Relaxed structures from a DFT study of Ti on Si's site at the Si core of the basal 90° Shockley partial in SiC (P63mc)

They can include metastable forms and reference structures, such as a clean host or a free molecule. Learned potentials proposed many of the starting structures, and made any amorphous part.

The defect in the dipole's cell (C448Si447Ti, charge -1, net moment 1 μB), relaxed in r2SCAN:
896
Lattice="19.5527 -20.1928 -1.5565 17.7566 20.1928 1.5522 0 0 12.3107" pbc="T T T"
Si 8.976 -2.386 -0.185
C 8.891 -5.505 -0.063
C 17.581 -17.966 -0.013
Si 19.369 -17.342 -0.009
C 19.455 -15.449 -0.01
Si 15.936 -14.8 -0.011
Si 21.242 -14.822 -0.011
C 15.969 -12.908 -0.011
C 21.283 -12.92 -0.013
Si 14.204 -12.279 -0.012
Si 19.511 -12.287 -0.012
Si 24.853 -12.304 -0.021
C 14.204 -10.404 -0.012
C 19.52 -10.395 -0.011
C 24.867 -10.393 -0.015
Si 12.428 -9.794 -0.014
Si 17.742 -9.766 -0.011
Si 28.434 -9.753 -0.018
Si 23.085 -9.749 -0.013
C 12.411 -7.919 -0.019
C 17.72 -7.873 -0.01
C 23.078 -7.84 -0.01
C 28.447 -7.825 -0.011
Si 8.884 -7.354 -0.035
Si 14.171 -7.285 -0.012
Si 19.49 -7.239 -0.009
Si 24.862 -7.185 -0.01
Si 30.246 -7.212 -0.012
C 14.129 -5.407 -0.009
C 19.434 -5.349 -0.008
C 24.83 -5.278 -0.006
C 30.285 -5.315 -0.009
Si 10.646 -4.888 -0.019
Si 5.412 -4.812 -0.021
Si 15.874 -4.749 -0.007
Si 21.201 -4.701 -0.009
Si 32.1 -4.696 -0.007
Si 26.615 -4.576 0.041
C 10.653 -3.057 -0.009
C 5.495 -2.925 -0.019
C 15.771 -2.858 0.001
C 21.08 -2.807 -0.01
C 32.221 -2.795 0.004
Si 13.988 -2.255 0.003
Si 3.795 -2.237 0.011
Si 19.263 -2.196 -0.005
Si 24.649 -2.102 0.024
Si 30.433 -2.139 -0.038
C 13.781 -0.367 0.027
C 19.046 -0.311 -0.002
C 36.018 -0.305 -0.005
C 4.059 -0.344 0.071
Si 5.934 0.245 0.122
Si 11.989 0.229 0.07
C 26.501 -2.677 0.207
Si 27.14 0.54 0.358
Si 9.405 0.205 1.201
C 8.075 -3.028 1.362
Si 25.061 0.541 1.408
C 8.966 2.096 1.413
C 20.233 -17.979 1.533
C 22.12 -15.464 1.529
C 16.805 -15.434 1.527
Si 18.582 -14.809 1.527
Si 23.919 -14.847 1.521
C 13.324 -12.886 1.528
C 18.622 -12.913 1.527
C 23.954 -12.936 1.52
Si 16.855 -12.284 1.527
Si 22.178 -12.292 1.525
C 11.549 -10.413 1.526
C 16.859 -10.399 1.527
C 22.191 -10.392 1.526
C 27.541 -10.405 1.521
Si 9.773 -9.809 1.524
Si 15.083 -9.779 1.527
Si 20.409 -9.76 1.528
Si 25.762 -9.746 1.524
C 9.765 -7.944 1.511
C 15.062 -7.895 1.526
C 20.391 -7.86 1.529
C 25.764 -7.826 1.528
Si 11.53 -7.327 1.526
Si 16.824 -7.257 1.529
Si 22.169 -7.22 1.529
Si 27.553 -7.177 1.532
C 6.26 -5.456 1.515
C 11.509 -5.465 1.529
C 16.771 -5.372 1.532
C 22.117 -5.327 1.531
C 27.562 -5.263 1.546
Si 8.032 -4.877 1.457
Si 13.242 -4.788 1.529
Si 18.526 -4.725 1.532
Si 23.893 -4.662 1.531
Si 29.392 -4.657 1.528
C 2.897 -2.87 1.541
C 13.166 -2.897 1.541
C 18.407 -2.832 1.534
C 23.754 -2.771 1.542
C 29.464 -2.762 1.526
Si 6.376 -2.357 1.526
Si 11.396 -2.311 1.525
Si 16.607 -2.217 1.541
Si 21.93 -2.171 1.537
Si 33.144 -2.179 1.534
C 21.673 -0.288 1.537
C 33.371 -0.284 1.504
Si 19.883 0.33 1.544
Si 35.166 0.334 1.525
Si 29.922 0.38 1.519
C 14.377 2.177 1.55
C 19.715 2.223 1.544
Si 5.182 2.799 1.544
Si 10.75 2.758 1.515
Si 16.149 2.821 1.546
Si 21.46 2.868 1.543
Si 31.853 2.886 1.543
C 5.248 4.7 1.535
C 10.686 4.66 1.53
C 16.064 4.712 1.542
C 21.389 4.754 1.547
C 31.919 4.775 1.543
Si 7.056 5.311 1.508
Si 12.467 5.316 1.539
Si 17.835 5.356 1.543
Si 28.422 5.453 1.548
C 7.077 7.233 1.526
C 12.443 7.226 1.54
C 17.797 7.251 1.543
C 23.115 7.288 1.549
C 28.424 7.32 1.543
Si 10.654 7.856 1.537
Si 16.012 7.869 1.543
Si 21.339 7.889 1.545
Si 26.649 7.913 1.548
C 10.659 9.772 1.541
C 16.009 9.763 1.543
C 21.329 9.767 1.543
C 26.644 9.776 1.539
Si 14.231 10.401 1.543
Si 19.559 10.397 1.543
Si 24.868 10.383 1.54
C 14.257 12.305 1.546
C 19.575 12.287 1.544
C 24.867 12.251 1.535
Si 16.044 12.929 1.546
Si 21.35 12.899 1.542
C 16.106 14.822 1.549
C 21.394 14.781 1.543
Si 17.899 15.45 1.549
Si 27.65 -2.089 1.62
C 11.154 -0.421 1.591
C 1.35 -0.316 1.551
C 16.385 -0.331 1.559
Si 3.155 0.304 1.568
Si 14.566 0.284 1.583
C 3.354 2.196 1.551
C 30.08 2.28 1.558
C 24.899 2.396 1.552
Si 26.655 2.993 1.604
C 26.658 4.851 1.576
Si 23.141 5.409 1.554
C 18.018 17.346 1.556
Si 16.269 17.992 1.554
C 28.147 -0.234 1.731
C 6.747 -0.522 1.758
C 8.279 -0.527 2.472
Si 8.81 -2.357 2.906
Si 8.884 -7.341 3.045
C 8.88 -5.48 3.02
Si 10.619 -4.833 3.049
Si 24.679 -2.117 3.045
C 30.821 -0.253 3.015
C 24.398 -0.232 3.007
Si 7.941 2.721 2.971
C 7.953 4.644 3.026
C 17.575 -17.965 3.066
Si 19.365 -17.341 3.069
C 19.452 -15.448 3.067
Si 15.946 -14.786 3.067
Si 21.24 -14.821 3.066
C 15.976 -12.899 3.067
C 21.282 -12.919 3.064
Si 14.206 -12.281 3.068
Si 19.51 -12.287 3.066
Si 24.855 -12.307 3.057
C 14.206 -10.407 3.067
C 19.52 -10.395 3.067
C 24.868 -10.395 3.063
Si 12.431 -9.798 3.065
Si 17.741 -9.768 3.067
Si 23.086 -9.751 3.065
Si 28.434 -9.756 3.063
C 12.418 -7.929 3.059
C 17.719 -7.875 3.068
C 23.078 -7.841 3.067
C 28.446 -7.83 3.072
Si 14.173 -7.286 3.063
Si 19.489 -7.24 3.068
Si 24.862 -7.19 3.067
Si 30.24 -7.206 3.074
C 14.132 -5.408 3.064
C 19.432 -5.352 3.071
C 24.833 -5.282 3.068
C 30.271 -5.292 3.083
Si 5.413 -4.818 3.064
Si 15.873 -4.747 3.07
Si 21.198 -4.704 3.07
Si 32.096 -4.7 3.073
Si 26.628 -4.611 3.076
C 5.502 -2.94 3.072
C 10.576 -2.937 3.056
C 15.766 -2.854 3.077
C 21.068 -2.814 3.074
C 32.196 -2.806 3.078
C 26.574 -2.685 3.102
Si 3.791 -2.247 3.08
Si 13.978 -2.249 3.085
Si 19.257 -2.198 3.076
Si 30.418 -2.118 3.065
C 13.695 -0.366 3.14
C 3.977 -0.348 3.11
C 19.034 -0.314 3.075
C 36.009 -0.302 3.077
Si 5.768 0.242 3.146
Si 0.508 0.321 3.094
Si 17.24 0.311 3.087
Si 22.545 0.361 3.052
Si 32.563 0.355 3.052
C 6.069 2.133 3.067
C 11.659 2.12 3.086
C 17.063 2.205 3.083
C 22.346 2.25 3.083
C 32.709 2.252 3.077
Si 2.487 2.832 3.093
Si 13.45 2.782 3.089
Si 18.819 2.844 3.08
Si 24.064 2.933 3.102
Si 34.482 2.867 3.077
Si 29.273 2.991 3.092
C 13.374 4.681 3.08
C 18.736 4.732 3.082
C 24.024 4.806 3.103
C 29.297 4.847 3.083
Si 9.757 5.281 3.064
Si 15.155 5.335 3.082
Si 20.496 5.376 3.084
Si 25.778 5.446 3.109
Si 31.067 5.431 3.082
C 9.757 7.209 3.074
C 15.121 7.237 3.082
C 20.46 7.265 3.083
C 25.766 7.314 3.092
Si 7.978 7.868 3.068
Si 13.333 7.86 3.081
Si 18.682 7.879 3.082
Si 23.992 7.905 3.087
Si 29.308 7.914 3.082
C 13.335 9.763 3.083
C 18.673 9.766 3.082
C 23.983 9.772 3.08
Si 11.556 10.417 3.082
Si 16.9 10.399 3.082
Si 22.212 10.391 3.081
C 11.577 12.333 3.089
C 16.923 12.296 3.084
C 22.219 12.272 3.08
Si 13.373 12.947 3.086
Si 18.703 12.918 3.084
Si 23.992 12.868 3.073
C 13.428 14.844 3.09
C 18.761 14.808 3.087
Si 20.544 15.428 3.084
Si 15.233 15.465 3.09
C 15.354 17.362 3.096
Si 18.92 17.979 3.095
Si 11.818 0.22 3.187
C 27.521 2.38 3.151
Si 27.871 0.565 3.439
Si 8.34 0.214 4.293
C 8.06 -3.007 4.496
Si 29.967 0.532 4.474
C 8.795 2.083 4.502
C 20.232 -17.978 4.607
Si 22.037 -17.358 4.61
C 22.119 -15.462 4.603
C 16.803 -15.436 4.606
Si 18.581 -14.811 4.607
Si 23.918 -14.846 4.596
C 13.321 -12.893 4.607
C 18.622 -12.914 4.606
C 23.953 -12.935 4.596
Si 16.855 -12.284 4.607
Si 22.178 -12.292 4.602
C 11.549 -10.413 4.604
C 16.859 -10.399 4.607
C 22.191 -10.392 4.604
C 27.54 -10.408 4.598
Si 9.773 -9.81 4.599
Si 15.083 -9.778 4.605
Si 20.409 -9.759 4.605
Si 25.762 -9.748 4.602
C 9.766 -7.946 4.584
C 15.061 -7.893 4.604
C 20.393 -7.859 4.607
C 25.763 -7.826 4.607
Si 11.529 -7.325 4.59
Si 16.823 -7.257 4.606
Si 22.171 -7.218 4.607
Si 27.549 -7.174 4.611
C 6.26 -5.462 4.597
C 11.508 -5.46 4.582
C 16.769 -5.372 4.609
C 22.124 -5.322 4.608
C 27.54 -5.246 4.623
Si 8.023 -4.868 4.556
Si 13.248 -4.8 4.603
Si 18.524 -4.726 4.61
Si 23.905 -4.662 4.606
Si 29.345 -4.605 4.608
C 2.901 -2.865 4.621
C 13.181 -2.919 4.613
C 18.402 -2.834 4.613
C 23.801 -2.762 4.6
C 29.347 -2.633 4.604
Si 11.415 -2.365 4.626
Si 6.38 -2.298 4.609
Si 16.607 -2.218 4.617
Si 21.944 -2.171 4.603
Si 33.135 -2.178 4.608
C 1.366 -0.316 4.641
C 16.397 -0.331 4.624
C 21.683 -0.29 4.582
C 33.365 -0.285 4.607
Si 14.591 0.286 4.64
Si 19.885 0.328 4.603
Si 35.161 0.335 4.617
Si 25.113 0.39 4.602
C 3.369 2.19 4.634
C 14.393 2.18 4.623
C 19.712 2.222 4.617
C 24.951 2.29 4.634
C 30.137 2.386 4.623
Si 10.681 2.686 4.598
Si 5.202 2.785 4.627
Si 16.156 2.824 4.621
Si 21.456 2.866 4.618
Si 31.887 2.93 4.619
C 10.653 4.62 4.61
C 5.256 4.69 4.615
C 16.068 4.714 4.62
C 21.387 4.754 4.622
C 26.657 4.836 4.65
C 31.938 4.805 4.619
Si 7.063 5.298 4.587
Si 12.45 5.296 4.616
Si 17.837 5.357 4.62
Si 23.136 5.419 4.628
Si 28.423 5.442 4.632
C 7.08 7.224 4.603
C 12.435 7.214 4.617
C 17.798 7.252 4.621
C 23.111 7.294 4.625
C 28.424 7.313 4.624
Si 10.652 7.855 4.614
Si 16.013 7.87 4.62
Si 21.337 7.892 4.622
Si 26.65 7.913 4.627
C 10.658 9.77 4.618
C 16.009 9.763 4.621
C 21.328 9.769 4.62
C 26.644 9.774 4.616
Si 14.232 10.402 4.621
Si 19.558 10.397 4.621
Si 24.869 10.385 4.617
C 14.258 12.307 4.623
C 19.575 12.287 4.622
C 24.869 12.256 4.612
Si 16.046 12.929 4.624
Si 21.349 12.898 4.62
C 16.107 14.822 4.627
C 21.394 14.779 4.621
Si 17.9 15.451 4.627
C 18.018 17.349 4.634
Si 16.267 17.993 4.632
Si 27.38 -2.059 4.673
C 6.596 -0.402 4.688
Si 3.183 0.299 4.667
Si 26.664 2.973 4.678
C 11.023 -0.535 4.836
C 26.89 -0.225 4.8
C 9.482 -0.555 5.513
Si 8.976 -2.386 5.971
C 17.58 -17.966 6.142
Si 19.369 -17.343 6.147
C 19.454 -15.449 6.145
Si 15.935 -14.8 6.145
Si 21.242 -14.822 6.144
C 15.969 -12.908 6.144
C 21.283 -12.92 6.142
Si 14.203 -12.28 6.145
Si 19.511 -12.288 6.144
Si 24.853 -12.305 6.135
C 14.204 -10.405 6.143
C 19.52 -10.396 6.144
C 24.866 -10.395 6.141
Si 12.428 -9.794 6.142
Si 17.742 -9.766 6.145
Si 23.085 -9.751 6.143
Si 28.435 -9.758 6.139
C 12.411 -7.919 6.137
C 17.72 -7.874 6.145
C 23.077 -7.841 6.146
C 28.447 -7.833 6.145
Si 8.884 -7.354 6.12
Si 14.171 -7.285 6.143
Si 19.489 -7.24 6.146
Si 24.861 -7.191 6.147
Si 30.24 -7.207 6.136
C 8.891 -5.505 6.092
C 14.129 -5.407 6.147
C 19.433 -5.351 6.147
C 30.27 -5.293 6.131
Si 10.645 -4.888 6.136
Si 5.413 -4.812 6.134
Si 15.873 -4.749 6.149
Si 21.199 -4.703 6.146
Si 32.09 -4.693 6.142
C 10.654 -3.057 6.146
C 5.496 -2.925 6.137
C 21.073 -2.809 6.142
C 32.178 -2.788 6.137
Si 19.259 -2.197 6.149
Si 30.383 -2.114 6.129
C 24.227 -0.256 6.106
C 36.018 -0.304 6.149
C 30.644 -0.221 6.083
Si 22.483 0.352 6.13
Si 32.496 0.365 6.126
C 11.685 2.121 6.141
Si 7.952 2.725 6.09
C 7.957 4.646 6.125
Si 9.758 5.284 6.144
Si 7.978 7.867 6.146
C 24.83 -5.28 6.152
Si 26.625 -4.613 6.183
C 15.77 -2.858 6.157
C 26.567 -2.684 6.224
Si 13.987 -2.255 6.159
Si 3.796 -2.237 6.166
Si 24.638 -2.114 6.168
C 13.78 -0.367 6.183
C 4.059 -0.344 6.227
C 19.045 -0.312 6.152
Si 11.989 0.228 6.226
Si 0.502 0.323 6.167
Si 17.235 0.311 6.165
C 6.099 2.142 6.183
C 17.061 2.204 6.162
C 22.338 2.25 6.152
C 32.697 2.253 6.156
C 27.506 2.358 6.23
Si 13.462 2.794 6.153
Si 18.819 2.841 6.159
Si 24.059 2.937 6.156
Si 29.263 2.939 6.18
Si 34.478 2.864 6.159
C 13.379 4.687 6.155
C 18.735 4.73 6.159
C 24.021 4.808 6.159
C 29.29 4.816 6.17
Si 15.158 5.338 6.157
Si 20.496 5.374 6.161
Si 25.779 5.442 6.182
Si 31.06 5.419 6.161
C 9.758 7.21 6.151
C 15.123 7.239 6.158
C 20.46 7.264 6.161
C 25.766 7.311 6.168
Si 13.334 7.859 6.155
Si 18.682 7.878 6.16
Si 23.992 7.905 6.163
Si 29.308 7.915 6.161
C 13.335 9.762 6.157
C 18.673 9.765 6.16
C 23.984 9.772 6.157
Si 11.557 10.414 6.158
Si 16.9 10.398 6.16
Si 22.212 10.391 6.159
C 11.58 12.328 6.161
C 16.924 12.295 6.161
C 22.219 12.271 6.158
Si 13.374 12.946 6.163
Si 18.704 12.918 6.161
Si 23.993 12.866 6.153
C 13.428 14.844 6.166
C 18.762 14.808 6.163
Si 20.545 15.431 6.163
Si 15.233 15.464 6.165
C 15.347 17.362 6.168
Si 18.924 17.98 6.174
Si 5.934 0.245 6.277
Si 27.164 0.539 6.533
Si 9.405 0.205 7.357
C 8.075 -3.028 7.518
Si 8.032 -4.877 7.612
Si 25.067 0.541 7.567
C 8.966 2.096 7.568
C 20.233 -17.98 7.688
C 22.12 -15.464 7.684
C 16.805 -15.435 7.683
Si 18.582 -14.81 7.683
Si 23.919 -14.848 7.677
C 13.324 -12.888 7.684
C 18.622 -12.913 7.682
C 23.954 -12.936 7.677
Si 16.855 -12.284 7.682
Si 22.178 -12.292 7.68
C 11.548 -10.413 7.682
C 16.859 -10.4 7.682
C 22.191 -10.392 7.682
C 27.541 -10.406 7.678
Si 9.773 -9.81 7.679
Si 15.083 -9.779 7.682
Si 20.409 -9.76 7.683
Si 25.762 -9.748 7.68
C 9.765 -7.944 7.667
C 15.062 -7.895 7.681
C 20.391 -7.861 7.685
C 25.764 -7.828 7.684
Si 11.53 -7.327 7.681
Si 16.824 -7.257 7.684
Si 22.168 -7.221 7.685
Si 27.554 -7.182 7.688
C 6.26 -5.456 7.671
C 11.509 -5.465 7.684
C 16.771 -5.372 7.687
C 22.116 -5.328 7.686
C 27.563 -5.271 7.697
Si 13.242 -4.789 7.685
Si 18.526 -4.725 7.687
Si 23.891 -4.665 7.69
Si 29.394 -4.661 7.689
C 2.897 -2.87 7.696
C 13.166 -2.897 7.697
C 18.407 -2.832 7.69
C 23.751 -2.773 7.683
C 29.469 -2.767 7.69
Si 6.376 -2.357 7.681
Si 11.396 -2.311 7.681
Si 16.607 -2.217 7.697
Si 21.928 -2.172 7.684
Si 33.145 -2.18 7.673
Si 27.659 -2.096 7.741
C 11.154 -0.422 7.747
C 1.35 -0.316 7.706
C 16.385 -0.331 7.714
C 21.676 -0.289 7.683
C 33.367 -0.284 7.656
Si 3.155 0.304 7.723
Si 14.566 0.284 7.738
Si 19.884 0.329 7.694
Si 35.164 0.334 7.68
Si 29.919 0.38 7.689
C 3.354 2.196 7.706
C 14.377 2.177 7.705
C 19.715 2.223 7.696
C 30.079 2.279 7.717
C 24.9 2.395 7.709
Si 5.182 2.799 7.699
Si 10.75 2.758 7.67
Si 16.149 2.821 7.701
Si 21.46 2.867 7.694
Si 31.852 2.886 7.701
C 5.248 4.7 7.69
C 10.686 4.66 7.686
C 16.064 4.712 7.697
C 21.389 4.754 7.699
C 26.659 4.849 7.729
C 31.918 4.775 7.699
Si 7.056 5.311 7.663
Si 12.468 5.316 7.694
Si 17.835 5.355 7.698
Si 23.141 5.409 7.705
Si 28.422 5.451 7.706
C 7.077 7.232 7.682
C 12.443 7.225 7.695
C 17.797 7.251 7.698
C 23.115 7.288 7.701
C 28.424 7.319 7.699
Si 10.654 7.854 7.692
Si 16.012 7.869 7.698
Si 21.34 7.889 7.699
Si 26.649 7.913 7.704
C 10.659 9.769 7.695
C 16.009 9.763 7.698
C 21.329 9.767 7.698
C 26.644 9.776 7.694
Si 14.232 10.4 7.698
Si 19.559 10.397 7.698
Si 24.868 10.383 7.695
C 14.259 12.304 7.699
C 19.575 12.287 7.699
C 24.867 12.251 7.69
Si 16.046 12.928 7.7
Si 21.35 12.899 7.697
C 16.107 14.821 7.701
C 21.395 14.781 7.698
Si 17.9 15.449 7.703
C 18.019 17.346 7.708
Si 16.271 17.993 7.704
Si 26.656 2.99 7.763
C 6.747 -0.522 7.914
C 28.15 -0.243 7.892
C 8.279 -0.527 8.627
C 26.497 -2.712 9.106
Si 8.81 -2.357 9.061
Si 7.941 2.721 9.127
C 17.576 -17.967 9.221
Si 19.365 -17.342 9.225
C 19.452 -15.448 9.222
Si 15.944 -14.789 9.223
Si 21.24 -14.821 9.221
C 15.975 -12.901 9.223
C 21.282 -12.919 9.22
Si 14.206 -12.282 9.224
Si 19.51 -12.288 9.222
Si 24.855 -12.306 9.213
C 14.206 -10.407 9.222
C 19.52 -10.396 9.222
C 24.868 -10.394 9.219
Si 12.431 -9.798 9.22
Si 17.741 -9.768 9.222
Si 23.085 -9.752 9.221
Si 28.434 -9.753 9.22
C 12.418 -7.929 9.215
C 17.719 -7.875 9.223
C 23.076 -7.843 9.223
C 28.447 -7.826 9.229
Si 8.884 -7.341 9.201
Si 14.173 -7.286 9.219
Si 19.489 -7.24 9.224
Si 24.86 -7.191 9.224
Si 30.246 -7.214 9.223
C 8.88 -5.48 9.175
C 14.132 -5.408 9.22
C 19.432 -5.351 9.226
C 24.827 -5.29 9.225
C 30.289 -5.318 9.223
Si 5.413 -4.818 9.22
Si 10.619 -4.833 9.205
Si 15.873 -4.747 9.226
Si 21.199 -4.703 9.226
Si 32.108 -4.704 9.221
Si 26.613 -4.598 9.213
C 5.501 -2.94 9.228
C 10.576 -2.937 9.211
C 15.767 -2.854 9.233
C 21.074 -2.812 9.227
C 32.243 -2.814 9.209
Si 3.79 -2.247 9.235
Si 13.978 -2.248 9.241
Si 19.261 -2.198 9.23
Si 24.679 -2.111 9.188
Si 30.472 -2.145 9.231
C 19.037 -0.313 9.228
C 30.821 -0.266 9.175
C 36.008 -0.303 9.23
C 24.379 -0.224 9.155
Si 0.507 0.321 9.248
Si 17.241 0.311 9.241
Si 22.54 0.363 9.201
Si 32.56 0.352 9.21
C 6.069 2.133 9.222
C 11.659 2.12 9.241
C 17.064 2.205 9.237
C 32.709 2.249 9.233
C 22.338 2.253 9.235
Si 2.487 2.832 9.248
Si 13.45 2.782 9.245
Si 18.819 2.844 9.234
Si 34.481 2.866 9.233
C 7.953 4.643 9.181
C 13.375 4.681 9.236
C 18.736 4.732 9.236
C 29.296 4.841 9.24
Si 9.757 5.281 9.22
Si 15.155 5.335 9.237
Si 20.496 5.376 9.238
Si 31.064 5.427 9.239
C 9.758 7.208 9.23
C 15.122 7.237 9.237
C 20.461 7.265 9.238
C 25.767 7.313 9.247
Si 7.978 7.868 9.224
Si 13.333 7.859 9.236
Si 18.682 7.879 9.237
Si 23.992 7.904 9.241
Si 29.308 7.913 9.238
C 13.335 9.763 9.237
C 18.673 9.765 9.237
C 23.983 9.772 9.235
Si 11.556 10.416 9.233
Si 16.9 10.399 9.237
Si 22.212 10.391 9.236
C 11.577 12.332 9.234
C 16.923 12.296 9.239
C 22.219 12.271 9.235
Si 13.373 12.946 9.235
Si 18.703 12.918 9.239
Si 23.992 12.868 9.229
C 13.428 14.843 9.233
C 18.761 14.808 9.241
Si 20.544 15.428 9.239
Si 15.234 15.465 9.238
C 15.355 17.362 9.235
Si 18.92 17.979 9.249
C 13.695 -0.366 9.295
C 3.976 -0.348 9.265
Si 5.767 0.242 9.301
Si 11.819 0.22 9.342
C 27.516 2.371 9.302
Si 24.053 2.944 9.255
Si 29.265 2.98 9.253
C 24.02 4.814 9.252
Si 25.778 5.444 9.263
Si 27.845 0.534 9.63
Si 8.34 0.214 10.449
Si 29.946 0.497 10.634
C 9.766 -7.946 10.739
Si 11.529 -7.325 10.745
C 11.508 -5.46 10.737
Si 8.023 -4.868 10.711
C 8.06 -3.007 10.651
C 29.577 -2.749 10.749
C 21.679 -0.287 10.736
C 8.795 2.083 10.658
Si 7.063 5.298 10.743
C 20.232 -17.978 10.763
Si 22.037 -17.358 10.766
C 22.119 -15.462 10.759
C 16.803 -15.437 10.761
Si 18.581 -14.811 10.762
Si 23.919 -14.846 10.752
C 13.321 -12.894 10.762
C 18.622 -12.914 10.761
C 23.953 -12.935 10.752
Si 16.855 -12.284 10.762
Si 22.178 -12.292 10.758
C 11.549 -10.413 10.759
C 16.859 -10.399 10.762
C 22.191 -10.392 10.76
C 27.54 -10.407 10.754
Si 9.773 -9.811 10.754
Si 15.083 -9.777 10.76
Si 20.41 -9.758 10.761
Si 25.764 -9.743 10.758
C 15.062 -7.893 10.759
C 20.393 -7.858 10.762
C 25.767 -7.819 10.762
Si 16.824 -7.257 10.762
Si 22.172 -7.216 10.762
Si 27.552 -7.151 10.767
C 6.26 -5.462 10.752
C 16.77 -5.372 10.764
C 22.124 -5.32 10.764
C 27.554 -5.202 10.777
Si 13.248 -4.8 10.759
Si 18.525 -4.725 10.765
Si 23.907 -4.657 10.762
Si 29.409 -4.619 10.761
C 2.899 -2.865 10.776
C 13.181 -2.919 10.768
C 18.406 -2.833 10.769
C 23.809 -2.756 10.756
Si 11.415 -2.365 10.781
Si 6.38 -2.298 10.764
Si 16.609 -2.217 10.772
Si 21.952 -2.168 10.759
Si 33.149 -2.184 10.763
Ti 27.49 -2.103 10.799
C 6.596 -0.402 10.843
C 1.365 -0.316 10.796
C 16.399 -0.331 10.779
C 33.369 -0.288 10.762
Si 3.182 0.299 10.822
Si 14.592 0.286 10.796
Si 19.884 0.329 10.757
Si 35.162 0.333 10.772
Si 25.063 0.427 10.762
C 3.369 2.19 10.79
C 14.393 2.18 10.778
C 19.71 2.222 10.772
C 24.919 2.321 10.787
C 30.132 2.366 10.781
Si 10.681 2.686 10.754
Si 5.202 2.785 10.783
Si 16.157 2.824 10.776
Si 21.453 2.868 10.773
Si 31.88 2.921 10.775
Si 26.653 2.962 10.83
C 10.653 4.62 10.765
C 5.256 4.69 10.77
C 16.069 4.714 10.775
C 21.386 4.755 10.777
C 26.655 4.832 10.805
C 31.936 4.799 10.775
Si 12.45 5.296 10.771
Si 17.838 5.357 10.775
Si 23.135 5.421 10.783
Si 28.42 5.439 10.787
C 7.08 7.225 10.759
C 12.435 7.215 10.773
C 17.798 7.252 10.776
C 23.111 7.296 10.78
C 28.423 7.312 10.779
Si 10.652 7.857 10.769
Si 16.014 7.87 10.775
Si 21.337 7.892 10.777
Si 26.65 7.912 10.782
C 10.659 9.772 10.773
C 16.009 9.764 10.776
C 21.327 9.769 10.775
C 26.643 9.774 10.772
Si 14.232 10.403 10.775
Si 19.557 10.397 10.776
Si 24.869 10.384 10.773
C 14.257 12.308 10.776
C 19.574 12.287 10.777
C 24.868 12.255 10.767
Si 16.044 12.929 10.777
Si 21.349 12.898 10.775
C 16.105 14.823 10.779
C 21.393 14.779 10.777
Si 17.899 15.451 10.781
C 18.017 17.349 10.786
Si 16.266 17.993 10.782
C 11.023 -0.535 10.991
C 26.779 -0.137 10.96
C 9.482 -0.555 11.668
C 30.656 -0.236 12.239
Si 7.952 2.725 12.246
C 24.201 -0.247 12.271
Si 0.503 0.323 12.323
Si 17.236 0.311 12.322
Si 22.47 0.356 12.292
Si 32.498 0.36 12.28
C 6.099 2.142 12.339
C 11.686 2.121 12.297
C 17.061 2.204 12.318
C 32.698 2.249 12.312
C 22.329 2.253 12.311
Si 13.462 2.795 12.308
Si 18.819 2.841 12.315
Si 24.048 2.947 12.313
Si 29.259 2.937 12.331
Si 34.478 2.863 12.313
C 7.957 4.647 12.28
C 13.379 4.688 12.311
C 18.736 4.73 12.315
C 24.017 4.815 12.319
C 29.29 4.815 12.324
Si 9.758 5.285 12.299
Si 15.158 5.338 12.312
Si 20.497 5.374 12.317
Si 25.777 5.442 12.337
Si 31.058 5.418 12.315
C 9.758 7.212 12.307
C 15.123 7.239 12.313
C 20.461 7.264 12.317
C 25.766 7.311 12.323
Si 7.978 7.868 12.301
Si 13.334 7.859 12.311
Si 18.682 7.879 12.315
Si 23.992 7.904 12.319
Si 29.308 7.915 12.315
C 13.336 9.762 12.313
C 18.673 9.766 12.315
C 23.983 9.772 12.313
Si 11.558 10.413 12.313
Si 16.899 10.399 12.315
Si 22.212 10.391 12.314
C 11.582 12.325 12.317
C 16.922 12.297 12.317
C 22.219 12.271 12.313
Si 13.374 12.946 12.318
Si 18.702 12.919 12.316
Si 23.993 12.865 12.308
C 13.431 14.842 12.321
C 18.76 14.809 12.319
Si 20.544 15.431 12.318
Si 15.235 15.464 12.32
C 15.358 17.361 12.324
Si 18.921 17.98 12.33
C 27.503 2.364 12.391
